Relaxed structures from a DFT study of gaseous [LiI]2; name: lithium iodide dimer

They can include metastable forms and fragments. An ion may have rearranged or come apart. Learned potentials proposed many of the starting structures.

The neutral form of (LiI)2 (2 I and 2 Li atoms, singlet), relaxed in ωB97X-D3(BJ):
4
pbc="F F F"
Li -1.142 0.752 0.085
I -1.174 -1.754 -0.241
Li 1.142 -0.752 -0.084
I 1.174 1.754 0.239

The cation of (LiI)2 (2 I and 2 Li atoms, charge +1, doublet), relaxed in ωB97X-D3(BJ):
4
pbc="F F F"
Li 1.03 -1.143 -1.148
I -1.444 -0.649 -0.467
Li -0.768 1.696 0.468
I 1.181 0.096 1.147

The anion of (LiI)2 (2 I and 2 Li atoms, charge -1, doublet), relaxed in ωB97X-D3(BJ):
4
pbc="F F F"
Li -0.919 -0.377 0.032
I -2.557 -2.164 -0.447
Li 2.931 0.896 -0.137
I 0.545 1.645 0.552
